Relaxed structures from a DFT study of H on O's site in a stack of amorphous HfO2 between Ti3AlC(001) electrodes

They can include metastable forms and reference structures, such as a clean host or a free molecule. Learned potentials proposed many of the starting structures, and made any amorphous part.

A periodic cell (Al24C16HHf63O125Ti56, net moment 0.8 μB), relaxed in r2SCAN:
285
Lattice="11.7866 0 0 0 11.7866 0 0.6227 -0.4848 26.7096" pbc="T T T"
Al 10.194 2.442 0.037
Al 1.483 5.092 0.002
Ti 1.809 8.116 0.013
Al 7.435 11.076 0.033
Al 4.386 2.122 0.084
Al 1.636 10.861 0.083
Al 7.407 5.133 0.236
Al 4.546 7.988 0.182
Ti 0.072 6.648 1.824
Ti 8.946 9.588 1.787
Ti 0.055 3.688 1.941
Ti 2.981 3.67 1.88
Ti 8.986 6.704 1.937
Ti 5.945 0.704 1.984
Ti 8.94 0.8 1.951
C 1.54 2.185 2.001
C 10.374 5.177 1.962
Ti 2.981 6.548 2.038
C 7.467 8.098 1.972
Ti 0.096 9.578 1.985
Ti 5.996 9.563 2.032
C 4.48 10.999 2.012
C 10.39 11.055 2.003
Ti 2.996 0.675 2.069
C 7.414 2.207 2.074
Ti 5.917 3.624 2.147
Ti 8.879 3.716 2.125
C 4.486 5.119 2.05
C 1.55 8.076 2.092
Ti 0.089 0.709 2.212
Ti 5.993 6.597 2.206
Ti 3.063 9.494 2.211
Ti 7.409 2.085 4.147
Al 4.479 2.166 4.127
Al 10.372 2.225 4.109
Ti 1.601 2.316 4.081
Ti 4.348 5.035 4.134
Al 1.53 5.122 4.115
Al 7.464 5.12 4.108
Ti 10.521 5.234 4.065
Ti 1.451 7.934 4.143
Al 4.497 8.047 4.111
Al 10.408 8.112 4.068
Ti 7.561 8.226 4.055
Al 1.538 11.014 4.124
Al 7.45 11.049 4.095
Ti 10.264 10.981 4.093
Ti 4.604 11.08 4.127
Ti 5.973 6.593 5.991
Ti 3.056 9.523 6.038
Ti 11.816 0.772 6.091
C 1.551 2.19 6.117
C 10.391 5.159 6.129
Ti 8.925 6.634 6.053
C 7.429 8.082 6.127
Ti 3.026 0.704 6.154
C 7.431 2.195 6.245
Ti 5.952 3.619 6.193
Ti 8.955 3.623 6.155
C 4.505 5.121 6.226
C 1.555 8.089 6.223
Ti 5.979 9.557 6.173
Ti 11.849 9.564 6.159
C 10.381 11.056 6.169
Ti 5.959 0.696 6.272
Ti 8.884 0.709 6.301
Ti 11.888 3.7 6.296
Ti 3.011 6.569 6.264
Ti 8.844 9.623 6.303
C 4.478 10.999 6.26
Ti 3.086 3.59 6.361
Ti 11.88 6.613 6.395
Al 7.442 5.179 7.964
Al 4.57 8.02 8.05
Al 10.275 8.084 8.037
Al 1.558 11.07 8.017
Al 1.665 5.101 8.107
Al 4.448 1.996 8.211
Ti 1.536 2.091 8.171
Al 10.402 2.224 8.192
Ti 10.162 5.195 8.191
Ti 7.389 7.895 8.211
Ti 1.794 8.463 8.245
Ti 4.82 5.035 8.328
Ti 10.399 10.92 8.275
Al 7.304 11.119 8.252
Ti 7.438 2.264 8.376
Ti 4.386 10.881 8.404
H 7.557 0.744 9.47
O 6.136 10.876 9.688
O 4.12 1.105 9.921
O 1.611 5.3 9.925
Hf 11.879 6.898 9.936
O 10.587 2.587 10.015
O 1.314 2.27 10.088
O 10.631 5.287 10.079
Hf 3.346 6.593 10.197
O 10.209 10.775 10.224
O 7.332 8.051 10.252
O 7.153 2.753 10.365
O 4.671 4.925 10.572
O 1.793 8.051 10.565
Hf 11.252 0.68 10.845
Hf 6.036 0.973 10.826
Hf 6.552 6.096 10.754
Hf 9.248 8.953 10.77
Hf 12.017 3.937 10.872
O 1.351 11.584 10.906
Hf 5.652 9.408 11.052
Hf 2.45 9.944 11.071
O 4.975 7.389 11.215
Hf 2.708 1.576 11.448
O 10.869 7.913 11.393
O 8.265 5.245 11.466
Hf 8.592 3.129 11.725
O 9.535 1.337 11.783
O 8.074 10.152 11.941
O 0.343 5.859 11.978
O 4.494 2.448 12.09
O 2.088 3.615 12.138
O 5.383 11.183 12.066
O 10.526 3.95 12.37
Hf 10.018 6.044 12.454
O 8.712 7.667 12.517
O 3.788 9.219 12.505
O 7.156 1.124 12.563
O 0.812 1.588 12.583
Hf 4.036 4.333 12.555
O 3.006 6.354 12.566
O 2.974 -0.055 12.723
O 10.99 11.387 12.67
O 1.179 9.515 12.801
O 6.175 8.636 12.908
Hf 8.96 -0.147 12.987
Hf 1.082 7.491 12.958
O 5.656 5.612 13.07
O 7.517 3.507 13.337
Hf 4.592 7.497 13.459
Hf 1.034 11.444 13.523
Hf 7.846 8.725 13.933
Hf 4.579 10.864 13.911
O 11.168 7.056 14
Hf 1.063 3.075 14.061
O 9.513 9.96 14.234
O 9.116 5.545 14.364
Hf 6.767 1.87 14.469
O 3.003 4.008 14.484
O 6.812 10.628 14.517
O 8.688 1.035 14.594
Hf 6.994 5.018 14.647
O 4.84 0.962 14.715
O 2.048 7.602 14.737
O 11.231 2.315 14.769
O 5.482 3.477 14.873
O 2.063 1.562 15.023
O 6.884 7.203 14.967
O 4.608 9.003 15.05
O 2.709 10.734 15.163
O 0.715 4.933 15.254
O 11.988 11.115 15.34
O 4.31 6.557 15.374
Hf 10.658 5.893 15.66
Hf 3.845 2.548 15.777
O 7.984 3.21 15.784
Hf 2.558 5.676 15.88
Hf 10.573 9.808 15.916
Hf 9.81 1.981 16.012
Hf 2.826 8.894 16.086
O 8.586 8.984 16.332
Hf 7.554 10.847 16.385
O 9.558 -0.266 16.524
O 6.773 0.921 16.454
O 10.268 4 16.616
O 11.114 7.846 16.627
O 6.621 5.246 16.697
Hf 5.783 7.532 16.703
Hf 1.674 0.09 16.791
O 3.482 4.333 17.001
O 9.19 6.268 17.052
O 6.151 9.669 17.196
O 2.006 7.099 17.336
O 1.388 9.825 17.276
O 11.529 1.047 17.362
O 2.251 2.067 17.438
Hf 8.423 4.417 17.421
O 4.924 2.381 17.613
O 3.662 -0.18 17.66
O 3.98 8.689 17.812
O 8.967 1.918 18.008
O 4.755 6.383 17.991
Hf 9.115 8.006 18.116
O 10.447 9.772 18.117
Hf 6.9 1.492 18.349
O 7.131 7.419 18.281
Hf 5.045 4.414 18.406
Hf 0.478 8.361 18.382
O 7.863 11.417 18.468
Hf 9.906 0.028 18.578
Hf 0.566 2.434 18.709
O 7.007 3.519 18.718
Hf 4.944 10.34 18.698
O 1.654 0.304 19.141
Hf 3.523 1.471 19.053
O 11.813 4.3 19.096
O 8.949 4.963 19.32
Hf 3.332 7.123 19.273
O 10.727 7.255 19.378
O 5.444 0.501 19.492
O 10.876 1.555 19.819
O 3.531 5.196 19.796
O 1.476 7.449 19.887
O 2.044 2.746 20.008
O 8.513 8.562 19.996
O 4.799 2.99 20.11
O 6.094 5.349 20.13
O 0.472 9.704 20.053
Hf 10.678 5.342 20.235
O 6.209 9.584 20.171
Hf 6.747 7.384 20.295
O 3.581 9.977 20.253
O 9.367 -0.369 20.632
Hf 7.66 4.083 20.687
O 4.697 7.623 20.691
O 7.658 1.916 20.767
Hf 1.86 10.986 20.924
O 3.459 0.882 21.121
Hf 9.635 1.53 21.337
O 9.68 3.677 21.439
O 8.081 6.122 21.432
Hf 8.036 10.012 21.354
Hf 4.527 4.789 21.549
Hf 11.638 8.343 21.479
Hf 5.375 1.523 21.578
O 0.841 0.74 21.817
O 11.322 6.226 21.91
Hf 4.835 9.462 21.914
Hf 1.919 2.444 21.982
O 6.181 11.302 22.071
O 6.271 3.496 22.221
O 6.873 8.399 22.258
O 9.839 8.878 22.261
O 3.731 3.145 22.511
O 0.586 3.835 22.611
O 3.057 5.647 22.635
O 1.375 7.708 22.562
O 0.663 10.1 22.601
O 5.67 6.039 22.841
O 3.216 10.558 22.752
O 10.522 1.652 23.096
Hf 7.521 6.607 23.3
O 8.365 10.693 23.281
Hf 1.12 5.823 23.411
O 4.04 8.263 23.36
Hf 10.418 3.803 23.563
O 5.141 1.34 23.653
O 8.414 4.627 23.663
Hf 12.095 0.207 23.776
O 2.176 1.521 23.899
Hf 2.098 9.016 23.905
Hf 6.889 -0.091 24.179
Hf 6.848 3.507 24.288
Hf 4.162 6.437 24.295
Hf 9.691 9.255 24.278
Hf 3.667 -0.022 24.599
O 7.721 1.748 24.606
O 11.294 5.303 24.587
O 5.306 10.531 24.595
Hf 3.554 2.989 24.719
O 4.994 4.439 24.658
O 8.433 7.691 24.686
O 10.706 10.914 24.685
O 2.204 7.093 24.806
O 11.368 8.232 24.754
O 2.238 4.53 24.866
O 1.756 10.876 24.907
O 10.347 3.076 25.368
O 11.962 1.016 25.685
Ti 10.931 4.678 26.545
Al 11.218 7.761 26.53
Ti 7.898 7.49 26.596
Ti 5.168 10.288 26.625
Ti 1.83 1.518 26.669
Ti 7.951 1.794 26.701
Ti 5.388 4.712 26.685
Ti 11.122 10.985 26.659
